Relaxed point defects in CdSe (P63mc)

Each is one defect in a periodic cell, named by the atoms that it adds and removes. Nearby atoms may have rearranged, and its site needn't be the most stable one. Unless it was free, the lattice is the bulk crystal's, which may come from another functional.

As in place of one Se atom (AsCd24Se23, charge +1), relaxed in r2SCAN:
48
Lattice="8.6824 0 -7.076 -4.3412 7.5192 -7.076 4.3412 7.5192 7.076" pbc="T T T"
Cd 4.323 5.101 -10.619
Cd 1.803 8.603 -10.458
Se 4.339 5.01 -7.975
Se 2.24 8.779 -7.933
Se 6.542 8.777 -7.945
Cd 2.169 6.245 -7.108
Cd 6.511 6.27 -7.108
Cd 0.03 9.99 -7.039
Cd 4.42 10.023 -7.027
Se 4.317 2.546 -4.452
As 9.298 3.112 -4.513
Se 2.205 6.255 -4.464
Se -2.242 6.383 -4.468
Se 6.484 13.807 -4.478
Se 6.384 6.396 -4.45
Se 0.258 9.856 -4.412
Se 4.372 10.054 -4.376
Se 8.676 10.092 -4.425
Cd -0.041 5.135 -3.715
Cd -0.008 12.322 -3.563
Cd 4.275 12.56 -3.569
Cd 2.15 1.295 -3.502
Cd 4.321 5.029 -3.514
Cd -2.042 8.877 -3.534
Cd 6.535 8.85 -3.477
Cd 2.35 8.66 -3.395
Cd 10.894 9.387 -3.308
Cd 8.089 4.956 -3.171
Se -0.104 5.031 -1.078
Se 2.191 1.283 -0.885
Se 4.36 4.967 -0.876
Se -0.002 12.495 -0.908
Se 4.317 12.553 -0.905
Se 6.523 8.773 -0.844
Se 10.937 8.814 -0.785
Se 2.195 8.633 -0.748
Se 8.601 5.058 -0.65
Cd 2.086 6.059 -0.056
Cd 10.883 6.253 -0.085
Cd 4.328 10.038 -0.076
Cd 0.043 9.995 -0.023
Cd 8.693 10.032 -0.036
Cd 2.137 13.813 -0.048
Cd 0.082 2.644 0.055
Cd 6.398 6.316 0.127
Se 1.88 5.286 2.521
Se 4.391 10.09 2.589
Se 6.392 6.3 2.753

As in place of one Se atom (AsCd24Se23, charge +3), relaxed in r2SCAN:
48
Lattice="8.6824 0 -7.076 -4.3412 7.5192 -7.076 4.3412 7.5192 7.076" pbc="T T T"
As 5.196 8.129 -12.317
Cd 1.617 8.546 -10.357
Se 4.301 5.06 -7.918
Se 2.096 8.834 -7.868
Se 6.486 8.773 -7.941
Cd 6.455 6.274 -7.07
Cd 4.339 10.028 -7.106
Cd 2.173 6.333 -7.016
Cd 8.632 10.003 -7.019
Cd -0.003 10.097 -6.866
Se -2.316 6.063 -4.64
Se 4.373 2.655 -4.474
Se 4.368 10.081 -4.467
Se 6.444 6.325 -4.42
Se 2.232 6.42 -4.386
Se 8.577 10.009 -4.385
Se 6.511 13.819 -4.382
Se 0.211 10.195 -4.278
Cd 10.757 8.776 -3.635
Cd 4.37 12.522 -3.562
Cd 0.063 5.339 -3.511
Cd 4.317 5.105 -3.443
Cd 6.418 8.807 -3.444
Cd 2.312 8.873 -3.396
Cd -1.971 9.134 -3.404
Cd 8.575 12.449 -3.445
Cd 8.652 5.641 -3.306
Cd -0.028 2.541 -0.994
Se 10.774 8.758 -0.958
Se -0.025 5.117 -0.883
Se -0.159 12.479 -0.877
Se 4.478 12.477 -0.913
Se 4.313 4.986 -0.83
Se 8.673 5.042 -0.803
Se 6.473 8.746 -0.772
Se 2.167 8.833 -0.771
Cd 2.169 13.384 -0.287
Se 2.085 1.147 -0.236
Cd 2.188 6.306 -0.053
Cd 8.664 10.07 -0.089
Cd 6.466 6.22 0.071
Cd 10.839 6.336 0.065
Cd 4.329 10.037 0.102
Se 2.174 6.281 2.598
Se 6.535 6.337 2.745
Se 4.251 10.233 2.831
Cd 6.476 8.905 2.886
Cd 4.328 5.166 3.595

As in place of one Se atom (AsCd24Se23, charge +2, atomic moments summing to 0.5 μB), loosely relaxed in r2SCAN:
48
Lattice="8.6824 0 -7.076 -4.3412 7.5192 -7.076 4.3412 7.5192 7.076" pbc="T T T"
Cd 4.32 5.076 -10.601
Cd 1.703 8.514 -10.442
Se 4.316 5.003 -7.965
Se 2.223 8.769 -7.941
Se 6.536 8.789 -7.887
Cd 2.159 6.244 -7.092
Cd -2.196 6.3 -7.104
Cd 6.469 6.266 -7.12
Cd 0.038 9.994 -7.051
Cd 4.386 10.006 -7.016
As 9.479 3.108 -4.631
Se 2.206 6.253 -4.451
Se -2.265 6.389 -4.453
Se 6.386 6.351 -4.458
Se 6.476 13.76 -4.474
Se 4.297 2.54 -4.433
Se 0.234 9.875 -4.415
Se 4.365 10.045 -4.38
Se 8.656 10.072 -4.407
Cd -0.052 5.128 -3.748
Cd 2.127 1.303 -3.482
Cd 4.304 5.014 -3.485
Cd 6.511 8.829 -3.475
Cd 0.092 12.314 -3.481
Cd 4.275 12.541 -3.545
Cd 2.332 8.665 -3.417
Cd -1.974 8.814 -3.422
Cd 10.878 9.403 -3.301
Cd 8.264 5.184 -3.211
Se -0.133 5.068 -1.101
Se -0.003 12.506 -0.869
Se 4.309 12.557 -0.889
Se 2.172 1.3 -0.848
Se 4.353 4.977 -0.849
Se 2.19 8.683 -0.77
Se 6.518 8.763 -0.847
Se 10.896 8.806 -0.782
Se 8.616 5.036 -0.697
Cd 2.07 6.123 -0.184
Cd 0.02 2.666 -0.062
Cd 10.877 6.254 -0.059
Cd 4.341 10.042 -0.069
Cd 0.047 10.008 0.012
Cd 8.664 10.036 -0.012
Cd 6.412 6.314 0.117
Se 1.958 5.206 2.426
Se 4.373 10.083 2.595
Se 6.416 6.31 2.747

As in place of one Se atom (AsCd48Se47, charge -1), relaxed in r2SCAN:
96
Lattice="0 0 14.152 13.0236 7.5192 0 0 15.0384 0" pbc="T T T"
Cd 4.309 2.488 0.032
Cd 2.141 6.25 0.02
Cd 6.502 6.261 0.015
Cd 10.849 6.293 0.035
Cd 4.338 10.024 0.012
Cd 8.705 10.01 0.023
Cd 2.167 13.812 0.021
Cd 6.514 13.783 0.017
Cd 10.874 13.77 0.033
Cd 8.678 17.543 0.017
Cd 13.021 17.55 0.017
Cd 13.019 10.027 0.113
As 0.013 2.517 2.667
Se 2.166 6.293 2.675
Se 6.503 6.261 2.673
Se 10.83 6.269 2.685
Se 0.001 10.041 2.675
Se 4.346 10.028 2.668
Se 8.673 10.004 2.677
Se 2.196 13.782 2.677
Se 6.526 13.777 2.675
Se 10.863 13.814 2.683
Se 4.363 17.528 2.682
Se 8.684 17.548 2.673
Cd 2.088 1.306 3.514
Cd 0.006 4.921 3.518
Cd 4.317 5.001 3.52
Cd 8.679 5.015 3.542
Cd 2.173 8.781 3.536
Cd 6.515 8.771 3.534
Cd 10.953 8.831 3.511
Cd 4.343 12.534 3.535
Cd 8.711 12.513 3.519
Cd 0.002 12.564 3.522
Cd 6.519 16.285 3.542
Cd 10.855 16.299 3.542
Se -0.001 5.034 6.213
Se 4.338 5.011 6.193
Se 8.674 5.009 6.209
Se 2.167 8.775 6.203
Se 6.505 8.77 6.201
Se 10.831 8.763 6.205
Se 4.342 12.528 6.202
Se 8.676 12.531 6.193
Se 2.183 16.277 6.21
Se 6.514 16.29 6.209
Se 10.85 16.296 6.209
Se 13.021 20.051 6.195
Cd 13.019 10.023 7.035
Cd 4.331 2.502 7.076
Cd 2.166 6.262 7.078
Cd 6.503 6.264 7.081
Cd 10.849 6.272 7.074
Cd 4.338 10.024 7.079
Cd 8.682 10.024 7.077
Cd 2.169 13.786 7.079
Cd 6.512 13.782 7.081
Cd 10.852 13.781 7.075
Cd 8.681 17.544 7.088
Cd 13.022 17.55 7.082
Se 4.347 2.51 9.74
Se 2.177 6.27 9.742
Se 6.508 6.263 9.746
Se 4.34 10.025 9.743
Se 8.669 10.031 9.741
Se 13.019 10.024 9.71
Se 2.166 13.772 9.742
Se 6.51 13.784 9.746
Se 10.84 13.792 9.738
Se 13.019 17.544 9.747
Se 10.85 21.293 9.738
Se 8.679 17.545 9.753
Cd 2.164 1.254 10.603
Cd 4.336 5.01 10.637
Cd 8.682 5.015 10.636
Cd 2.168 8.771 10.63
Cd 6.51 8.77 10.631
Cd 10.851 8.773 10.606
Cd 4.337 12.532 10.632
Cd 8.682 12.532 10.638
Cd 13.018 12.527 10.601
Cd 6.505 16.29 10.636
Cd 10.849 16.289 10.637
Cd 13.017 20.051 10.638
Se 2.16 1.257 13.244
Se 10.856 8.772 13.247
Se 13.018 12.526 13.244
Se 4.33 5.004 13.295
Se 8.682 5.014 13.294
Se 2.165 8.769 13.287
Se 6.511 8.771 13.288
Se 4.336 12.533 13.289
Se 8.686 12.528 13.295
Se 6.503 16.293 13.293
Se 10.849 16.287 13.295
Se 13.017 20.058 13.296

As in place of one Se atom (AsCd48Se47, atomic moments summing to 0.6 μB), loosely relaxed in r2SCAN:
96
Lattice="0 0 14.152 13.0236 7.5192 0 0 15.0384 0" pbc="T T T"
Cd 0.001 2.438 0.04
Cd 2.148 6.238 0.01
Cd 6.511 6.26 0.001
Cd 10.849 6.275 0.009
Cd 0.002 10.026 0.003
Cd 4.336 10.01 0.001
Cd 2.177 13.796 0.001
Cd 6.514 13.78 0
Cd 10.875 13.762 0.003
Cd 8.685 17.537 0.003
As 12.996 10.001 2.632
Se 4.405 17.56 2.649
Se 2.16 6.251 2.671
Se 6.516 6.265 2.66
Se 10.852 6.295 2.669
Se 0.006 10.036 2.666
Se 4.312 10.038 2.664
Se 8.626 10.021 2.654
Se 10.896 13.731 2.675
Se 6.513 13.788 2.663
Se 2.164 13.861 2.668
Se 8.716 17.536 2.666
Cd 2.205 1.372 3.529
Cd 4.341 5.02 3.532
Cd 8.698 5.022 3.531
Cd 2.162 8.759 3.547
Cd 6.478 8.766 3.545
Cd 10.861 8.86 3.509
Cd 8.684 12.523 3.534
Cd 0.005 12.557 3.527
Cd 4.33 12.55 3.542
Cd 10.878 16.269 3.547
Cd 0.04 4.952 3.629
Cd 6.547 16.287 3.556
Se 4.346 5.013 6.195
Se 2.173 8.766 6.206
Se 6.511 8.769 6.203
Se 10.842 8.767 6.194
Se 0.006 12.527 6.189
Se 4.346 12.528 6.199
Se 8.684 12.532 6.196
Se 2.183 16.293 6.195
Se 6.52 16.291 6.212
Se 10.858 16.287 6.206
Se 8.685 20.048 6.192
Se 0.005 5.02 6.263
Cd 4.345 2.51 7.079
Cd 2.194 6.267 7.1
Cd 6.518 6.264 7.076
Cd 0.005 10.027 7.085
Cd 4.344 10.02 7.083
Cd 8.69 10.021 7.075
Cd 13.02 10.004 7.069
Cd 2.173 13.78 7.073
Cd 6.516 13.783 7.085
Cd 10.838 13.787 7.103
Cd 8.69 17.55 7.087
Cd 10.857 21.304 7.062
Se 0.007 2.496 9.728
Se 6.514 6.258 9.737
Se 0.005 10.021 9.747
Se 4.34 10.02 9.744
Se 8.674 10.029 9.733
Se 2.174 13.773 9.729
Se 6.514 13.782 9.746
Se 4.353 17.548 9.735
Se 8.687 17.542 9.747
Se 10.859 21.288 9.723
Se 2.175 6.259 9.758
Se 10.856 13.782 9.76
Cd 0.003 4.994 10.623
Cd 4.345 5.009 10.63
Cd 2.173 8.767 10.629
Cd 6.512 8.764 10.614
Cd 10.848 8.762 10.575
Cd 0.002 12.53 10.626
Cd 4.342 12.527 10.624
Cd 8.683 12.528 10.628
Cd 2.182 16.284 10.592
Cd 6.515 16.288 10.622
Cd 10.856 16.291 10.628
Cd 8.688 20.053 10.62
Se 10.84 8.757 13.227
Se 2.183 16.279 13.237
Se 4.334 5.008 13.288
Se 2.164 8.749 13.289
Se 6.507 8.764 13.273
Se 0.001 12.533 13.287
Se 4.34 12.519 13.285
Se 8.687 12.527 13.287
Se 13.022 12.483 13.277
Se 6.513 16.285 13.28
Se 10.857 16.275 13.29
Se 8.684 20.043 13.281
Cd 8.692 10.009 14.144
Cd 4.329 17.532 14.145

One interstitial H atom (Cd24HSe24, charge +1), loosely relaxed in r2SCAN:
49
Lattice="8.6824 0 -7.076 -4.3412 7.5192 -7.076 4.3412 7.5192 7.076" pbc="T T T"
Cd 4.375 4.996 -10.573
Cd 1.644 8.468 -10.398
Se 4.326 5.011 -7.933
Se 6.514 8.747 -7.9
Se 2.159 8.753 -7.888
Cd 4.36 10.037 -7.095
Cd 8.69 10.027 -7.06
Cd 2.153 6.22 -7.026
Cd 6.497 6.23 -7.048
Cd -0.024 10.019 -7.026
Se 4.32 2.555 -4.451
Se 9.027 2.684 -4.548
Se -2.17 6.225 -4.455
Se 2.175 6.262 -4.386
Se 6.471 6.283 -4.4
Se 0.025 10.03 -4.379
Se 4.337 10.01 -4.445
Se 8.669 10.033 -4.409
Se 6.538 13.738 -4.443
Cd 4.344 12.486 -3.555
Cd 0.006 5.012 -3.543
Cd 4.333 5.034 -3.465
Cd 8.653 5.195 -3.466
Cd 2.195 8.769 -3.526
Cd 6.503 8.793 -3.533
Cd 0.017 12.55 -3.52
Cd -2.01 8.617 -3.428
Se 2.189 1.244 -0.914
Se -0.013 5.031 -0.888
Se 2.161 8.775 -0.876
Se 6.485 8.76 -0.88
Se 10.818 8.756 -0.9
Se -0.013 12.522 -0.871
Se 4.34 12.53 -0.897
Se 4.323 4.997 -0.829
Se 8.653 5.021 -0.85
Cd -0.026 2.488 -0.194
Cd 8.653 10.012 -0.052
Cd 2.155 6.281 -0.002
Cd 6.48 6.273 0.03
Cd 10.849 6.261 -0.037
Cd 4.326 10.03 -0.012
Cd 2.164 13.779 -0.045
H 1.592 3.365 2.082
Se 4.329 10.04 2.645
Se 2.19 6.288 2.662
Se 6.531 6.272 2.677
Cd 2.166 8.792 3.506
Cd 6.482 8.79 3.497

One interstitial Li atom (Cd48LiSe48, charge +1), loosely relaxed in r2SCAN:
97
Lattice="0 0 14.152 13.0236 7.5192 0 0 15.0384 0" pbc="T T T"
Li 13.011 7.529 1.384
Se 4.362 2.52 2.642
Se 6.527 6.278 2.65
Se 10.91 6.298 2.602
Se 8.654 10.038 2.644
Se 13.018 9.957 2.606
Se 2.108 13.818 2.605
Se 13.02 17.515 2.642
Se 8.699 17.552 2.649
Se 2.17 6.242 2.65
Se 4.317 10.035 2.65
Se 6.49 13.797 2.65
Se 10.847 13.761 2.65
Cd 4.359 5.021 3.537
Cd 8.691 5.018 3.517
Cd 2.165 8.748 3.536
Cd 6.488 8.785 3.537
Cd 4.325 12.539 3.521
Cd 8.657 12.54 3.537
Cd 13.02 12.518 3.522
Cd 6.526 16.303 3.537
Cd 10.851 16.267 3.536
Cd 2.234 1.293 3.584
Cd 10.78 8.808 3.588
Cd 13.02 19.972 3.585
Se 2.166 1.252 6.216
Se 4.341 5.005 6.187
Se 8.691 5.018 6.169
Se 2.162 8.77 6.186
Se 6.51 8.776 6.187
Se 10.849 8.77 6.22
Se 4.325 12.538 6.172
Se 8.675 12.525 6.187
Se 13.02 12.515 6.173
Se 6.504 16.295 6.187
Se 10.855 16.289 6.186
Se 13.02 20.049 6.217
Cd 2.169 6.261 7.047
Cd 6.51 6.267 7.046
Cd 4.334 10.024 7.048
Cd 6.507 13.787 7.048
Cd 10.848 13.78 7.048
Cd 8.682 17.543 7.045
Cd 4.344 2.509 7.083
Cd 10.846 6.26 7.09
Cd 8.67 10.029 7.084
Cd 13.021 10.028 7.091
Cd 2.171 13.783 7.089
Cd 13.021 17.533 7.081
Se 4.324 2.497 9.742
Se 2.174 6.273 9.705
Se 6.496 6.265 9.704
Se 10.851 6.264 9.749
Se 4.342 10.014 9.706
Se 8.689 10.017 9.742
Se 13.019 10.022 9.75
Se 2.166 13.785 9.748
Se 6.52 13.784 9.706
Se 10.842 13.792 9.706
Se 8.673 17.531 9.703
Se 13.02 17.553 9.74
Cd 8.658 4.998 10.543
Cd 4.356 12.519 10.547
Cd 13.019 12.552 10.546
Cd 2.162 1.249 10.631
Cd 4.332 5.011 10.589
Cd 2.17 8.773 10.589
Cd 6.508 8.765 10.589
Cd 10.851 8.768 10.626
Cd 8.682 12.531 10.591
Cd 6.505 16.285 10.589
Cd 10.844 16.293 10.589
Cd 13.021 20.05 10.623
Se 8.575 4.95 13.214
Se 4.436 12.471 13.217
Se 13.017 12.647 13.217
Se 2.112 1.222 13.317
Se 4.313 4.994 13.252
Se 10.895 8.739 13.314
Se 2.164 8.795 13.253
Se 6.529 8.756 13.253
Se 8.699 12.513 13.254
Se 6.48 16.276 13.253
Se 10.847 16.315 13.252
Se 13.02 20.1 13.31
Cd 10.699 21.208 14.048
Cd 4.317 2.493 14.137
Cd 2.193 6.302 14.148
Cd 6.459 6.265 14.148
Cd 4.357 9.979 14.148
Cd 8.692 10.011 14.138
Cd 13.013 10.201 14.054
Cd 2.316 13.693 14.056
Cd 6.555 13.785 14.148
Cd 10.819 13.823 14.148
Cd 8.653 17.498 14.147
Cd 13.018 17.557 14.137

One interstitial Cu atom (Cd24CuSe24, charge -1), loosely relaxed in r2SCAN:
49
Lattice="8.6824 0 -7.076 -4.3412 7.5192 -7.076 4.3412 7.5192 7.076" pbc="T T T"
Cu 4.335 7.466 -12.399
Cd 2.201 8.814 -10.551
Cd 4.371 5.004 -10.529
Cd 6.545 8.786 -10.542
Se 4.254 5.06 -7.89
Se 6.476 8.685 -7.892
Se 2.239 8.777 -7.904
Cd 2.025 6.249 -7.063
Cd 6.546 6.156 -7.076
Cd 4.377 10.111 -7.067
Cd 6.793 13.939 -7.051
Cd 8.669 2.106 -6.996
Cd -2.523 6.433 -7.018
Se 4.434 2.54 -4.492
Se 0.002 9.958 -4.503
Se 8.656 10.091 -4.489
Se 2.171 6.24 -4.387
Se 6.551 6.317 -4.398
Se 4.328 10.097 -4.391
Se 8.725 2.611 -4.267
Se -2.085 6.233 -4.273
Se 6.49 13.788 -4.301
Cd 4.384 5.029 -3.57
Cd 2.19 8.767 -3.57
Cd 6.511 8.831 -3.562
Cd 0.058 4.934 -3.387
Cd 8.726 5.123 -3.408
Cd 4.314 12.584 -3.399
Se 2.29 1.318 -1.081
Se 10.708 8.834 -1.089
Se -0.03 12.351 -1.095
Se 4.388 5.035 -0.907
Se 2.161 8.672 -0.908
Se 6.431 8.809 -0.903
Se 8.845 5.13 -0.757
Se 4.101 12.63 -0.752
Se -0.019 4.747 -0.741
Cd 4.38 2.512 -0.079
Cd 2.114 6.148 -0.06
Cd 6.57 6.286 -0.056
Cd -0.006 9.949 -0.064
Cd 8.63 10.038 -0.067
Cd 4.259 10.083 -0.054
Se 2.176 6.291 2.588
Se 6.529 6.253 2.591
Se 4.394 10.031 2.592
Cd 4.344 4.975 3.368
Cd 2.176 8.819 3.377
Cd 6.591 8.776 3.388

One interstitial C atom (CCd24Se24, charge +2), loosely relaxed in r2SCAN:
49
Lattice="8.6824 0 -7.076 -4.3412 7.5192 -7.076 4.3412 7.5192 7.076" pbc="T T T"
Cd 4.38 5.069 -10.523
Cd 1.627 8.553 -10.353
Se 4.346 5.064 -7.9
Se 2.179 8.81 -7.86
Se 6.511 8.807 -7.851
Cd 4.332 2.549 -7.115
Cd 4.348 10.134 -7.068
Cd 6.518 13.774 -7.079
Cd 2.18 6.286 -7.01
Cd 6.483 6.286 -6.986
Cd 8.708 10.054 -7.01
Se 8.663 1.495 -5.08
Se 4.343 2.636 -4.45
Se -2.171 6.322 -4.45
Se 6.575 6.314 -4.358
Se 2.233 6.358 -4.374
Se 0.098 10.138 -4.391
Se 4.415 10.056 -4.428
Se 8.679 10.116 -4.372
Se 6.539 13.799 -4.404
C 8.729 2.978 -4.3
Cd 2.228 1.281 -3.618
Cd 0.053 5.125 -3.606
Cd 10.765 8.751 -3.571
Cd 4.393 5.121 -3.473
Cd 8.733 5.066 -3.51
Cd 6.554 8.818 -3.476
Cd 2.269 8.861 -3.487
Cd 4.363 12.507 -3.492
Cd -1.582 8.565 -3.263
Cd 0.016 2.623 -1.068
Se 2.238 1.264 -0.912
Se 8.679 5.081 -0.876
Se 0.003 5.19 -0.92
Se 10.832 8.772 -0.879
Se 4.368 5.047 -0.841
Se 2.188 8.829 -0.831
Se 6.497 8.813 -0.823
Se 0.005 12.549 -0.835
Se 4.375 12.554 -0.839
Cd 2.188 13.781 -0.055
Cd 4.342 2.57 0.038
Cd 2.231 6.317 0.002
Cd 6.514 6.313 0.035
Cd 4.344 10.061 0.076
Se 2.204 6.268 2.655
Se 6.576 6.292 2.687
Se 4.32 10.066 2.786
Cd 4.389 5.121 3.603

One interstitial C atom (CCd24Se24, charge +4), loosely relaxed in r2SCAN:
49
Lattice="8.6824 0 -7.076 -4.3412 7.5192 -7.076 4.3412 7.5192 7.076" pbc="T T T"
C 4.356 7.529 -11.64
Se 2.166 8.761 -7.953
Se 6.514 8.771 -7.959
Se 4.335 5.006 -7.945
Cd 2.164 6.256 -7.151
Cd 4.338 10.018 -7.165
Cd 6.5 6.268 -7.149
Se 8.694 1.871 -4.508
Se 4.174 2.636 -4.494
Se 2.147 6.32 -4.504
Se 6.468 6.26 -4.504
Se -2.708 6.598 -4.513
Se 8.679 9.822 -4.495
Se 4.399 10.013 -4.517
Se 0.224 10.132 -4.492
Se 7.078 14.106 -4.521
Cd 4.312 5.109 -3.541
Cd 6.463 8.733 -3.528
Cd 2.278 8.753 -3.525
Cd 6.11 1.441 -3.393
Cd -1.766 9.021 -3.402
Cd 8.71 12.097 -3.392
Cd 0.508 4.746 -3.323
Cd 8.647 5.587 -3.337
Cd 3.848 12.215 -3.333
Se 2.23 1.291 -0.899
Se 4.337 5.029 -0.921
Se 2.187 8.749 -0.905
Se 6.48 8.755 -0.909
Se 10.786 8.8 -0.908
Se 0.004 12.466 -0.905
Se 0.012 4.998 -0.796
Se 8.673 5.036 -0.808
Se 4.316 12.501 -0.807
Cd -0.012 2.438 -0.259
Cd 10.9 6.284 -0.263
Cd 2.128 13.817 -0.261
Cd 4.376 2.568 -0.04
Cd 2.209 6.278 -0.019
Cd 6.457 6.282 -0.02
Cd 0.038 9.968 -0.045
Cd 4.334 9.963 -0.004
Cd 8.601 10.01 -0.044
Se 2.199 6.215 2.629
Se 6.539 6.321 2.628
Se 4.303 10.014 2.641
Cd 4.382 5.075 3.525
Cd 2.204 8.711 3.517
Cd 6.471 8.78 3.53

One interstitial C atom (CCd24Se24, charge -2), relaxed in r2SCAN:
49
Lattice="8.6824 0 -7.076 -4.3412 7.5192 -7.076 4.3412 7.5192 7.076" pbc="T T T"
Cd 2.205 8.776 -10.454
Cd 4.252 5.008 -10.444
Se 6.566 8.66 -8.214
Se 4.203 5.069 -7.798
Se 2.416 8.757 -7.817
Cd 6.493 6.305 -7.104
Cd 4.334 2.564 -7.043
Cd 1.941 6.282 -6.995
C -2.622 8.392 -6.965
Cd 8.548 9.819 -7.025
Cd 4.641 9.929 -7.021
Cd 6.395 13.758 -6.995
Cd -2.105 8.737 -4.817
Se 4.437 2.553 -4.42
Se 6.521 6.324 -4.406
Se 8.627 10.036 -4.364
Se 0.151 10.125 -4.448
Se 8.592 2.554 -4.304
Se 2.096 6.245 -4.32
Se 4.371 10.078 -4.344
Se 6.446 13.793 -4.32
Se -2.221 6.069 -4.202
Cd 2.2 1.375 -3.56
Cd 4.354 5.048 -3.58
Cd 2.207 8.771 -3.49
Cd 10.782 8.756 -3.503
Cd 8.635 4.996 -3.445
Cd 6.492 8.778 -3.44
Cd 4.272 12.58 -3.372
Cd -0.043 4.958 -3.341
Se 3.147 1.174 -1.181
Se 4.365 5.255 -0.917
Se 10.709 8.707 -0.867
Se -0.283 12.305 -0.865
Se 8.591 4.955 -0.775
Se 2.145 8.743 -0.818
Se 6.47 8.85 -0.786
Se -0.05 4.84 -0.71
Se 4.095 12.561 -0.734
Cd 0.022 2.21 0.009
Cd 4.755 2.837 0.001
Cd 2.071 6.216 0.023
Cd 6.535 6.359 0.108
Cd 4.271 10.075 0.069
Cd 1.666 13.736 0.157
Se 2.109 6.264 2.688
Se 6.465 6.313 2.739
Se 4.299 9.993 2.737
Cd 4.289 5.047 3.592

One interstitial C atom (CCd24Se24, charge -1, atomic moments summing to 0.5 μB), relaxed in r2SCAN:
49
Lattice="8.6824 0 -7.076 -4.3412 7.5192 -7.076 4.3412 7.5192 7.076" pbc="T T T"
Cd 4.667 4.756 -10.414
Se 2.216 8.937 -8.132
Se 6.551 8.809 -7.986
Se 4.548 5.012 -7.779
Cd 2.172 6.312 -7.697
Cd 4.366 10.083 -7.149
Cd 4.413 2.494 -7.015
Cd 6.693 6.332 -7.03
Cd 6.558 13.928 -6.785
Se 2.174 6.267 -4.783
C 6.636 14.515 -4.725
Se 8.856 2.736 -4.494
Se 4.316 9.885 -4.492
Se 8.803 9.928 -4.507
Se 0.053 10.05 -4.479
Se 4.339 2.621 -4.388
Se -2.17 6.304 -4.383
Se 6.589 6.327 -4.382
Cd 6.657 1.413 -3.786
Cd 0.102 5.076 -3.694
Cd 4.292 5.154 -3.669
Cd 2.138 8.625 -3.655
Cd -2.145 8.838 -3.572
Cd 6.57 8.849 -3.553
Cd 0.048 12.542 -3.555
Cd 2.27 1.246 -3.526
Cd 8.786 5.155 -3.465
Cd 4.027 12.241 -3.384
Se 6.506 13.155 -3.411
Se 0.09 5.072 -1.009
Se 4.372 5.065 -0.978
Se 2.186 8.772 -0.986
Se 2.206 1.246 -0.875
Se 6.567 8.815 -0.893
Se 10.914 8.84 -0.926
Se -0.095 12.575 -0.911
Se 8.807 5.103 -0.83
Se 4.163 12.46 -0.734
Cd 4.387 2.546 -0.078
Cd 0.047 2.586 -0.069
Cd 6.562 6.268 -0.085
Cd 0.054 10.076 -0.092
Cd 2.224 6.294 -0.047
Cd 4.347 9.951 0.024
Cd 2.03 13.788 0.043
Se 2.267 6.306 2.597
Se 6.549 6.275 2.602
Se 4.431 10.028 2.667
Cd 2.289 8.762 3.536

One interstitial C atom (CCd24Se24, charge +1, atomic moments summing to 0.6 μB), loosely relaxed in r2SCAN:
49
Lattice="8.6824 0 -7.076 -4.3412 7.5192 -7.076 4.3412 7.5192 7.076" pbc="T T T"
Cd 4.436 5.124 -10.577
Cd 1.66 8.571 -10.387
Se 4.352 5.062 -7.929
Se 2.185 8.807 -7.873
Se 6.528 8.78 -7.873
Cd 4.35 2.544 -7.134
Cd 6.532 13.785 -7.053
Cd -2.176 6.297 -7.022
Cd 2.172 6.275 -7.036
Cd 6.504 6.266 -7.002
Cd 4.389 10.078 -7.032
Cd 8.693 10.063 -7.04
Se 8.235 1.751 -5.034
Se 4.302 2.618 -4.467
Se 6.666 6.242 -4.362
Se 2.243 6.311 -4.393
Se -2.145 6.464 -4.379
Se 4.402 10.003 -4.384
Se 0.137 10.126 -4.388
Se 8.672 10.14 -4.393
Se 6.504 13.751 -4.38
C 9.233 2.785 -4.023
Cd 0.006 5.167 -3.594
Cd 8.825 4.929 -3.47
Cd 4.435 5.109 -3.519
Cd 2.24 8.791 -3.477
Cd 6.58 8.766 -3.508
Cd 4.34 12.475 -3.484
Cd -2.005 8.992 -3.414
Se 10.794 8.737 -0.987
Se 2.264 1.26 -0.934
Cd 0.012 2.551 -0.853
Se 0.014 5.127 -0.915
Se 4.375 5.051 -0.879
Se 8.691 5.045 -0.83
Se 2.181 8.811 -0.826
Se 6.509 8.806 -0.85
Se 0.019 12.568 -0.848
Se 4.336 12.564 -0.83
Cd 4.355 2.583 0.049
Cd 2.225 6.293 -0.002
Cd 6.522 6.306 0.018
Cd 4.35 10.059 0.048
Se 2.227 6.258 2.642
Se 6.589 6.309 2.669
Se 4.315 10.108 2.732
Cd 2.104 8.769 3.41
Cd 6.517 8.817 3.461
Cd 4.422 5.108 3.575

One interstitial C atom (CCd24Se24, charge +3, atomic moments summing to 0.6 μB), loosely relaxed in r2SCAN:
49
Lattice="8.6824 0 -7.076 -4.3412 7.5192 -7.076 4.3412 7.5192 7.076" pbc="T T T"
C 4.36 7.526 -11.696
Se 4.338 4.991 -7.914
Se 2.15 8.774 -7.923
Se 6.524 8.787 -7.929
Cd 2.168 6.26 -7.161
Cd 6.501 6.276 -7.158
Cd 4.332 10.018 -7.164
Se 8.694 1.904 -4.546
Se 4.216 2.599 -4.486
Se 2.153 6.315 -4.502
Se 6.478 6.259 -4.5
Se -2.676 6.579 -4.524
Se 8.683 9.87 -4.484
Se 4.394 10.019 -4.505
Se 0.177 10.115 -4.487
Se 7.052 14.089 -4.535
Cd 4.319 5.082 -3.555
Cd 6.482 8.74 -3.539
Cd 2.254 8.764 -3.537
Cd 6.199 1.425 -3.396
Cd -1.834 8.979 -3.404
Cd 8.703 12.172 -3.387
Cd 0.478 4.748 -3.348
Cd 8.664 5.555 -3.346
Cd 3.865 12.246 -3.344
Se 2.198 1.267 -0.922
Se 4.328 5.022 -0.927
Se 2.181 8.764 -0.911
Se 6.496 8.756 -0.913
Se 10.807 8.775 -0.938
Se 0.003 12.502 -0.922
Se 0.002 4.993 -0.822
Se 8.681 5.033 -0.819
Se 4.315 12.512 -0.82
Cd -0.017 2.442 -0.156
Cd 10.895 6.283 -0.133
Cd 2.132 13.809 -0.129
Cd 4.324 2.544 -0.044
Cd 2.19 6.28 -0.042
Cd 6.463 6.27 -0.041
Cd 0.038 10.02 -0.043
Cd 4.344 9.977 -0.026
Cd 8.648 9.984 -0.044
Se 2.199 6.222 2.606
Se 6.524 6.314 2.609
Se 4.31 10.001 2.62
Cd 4.371 5.062 3.526
Cd 2.195 8.719 3.509
Cd 6.487 8.775 3.525
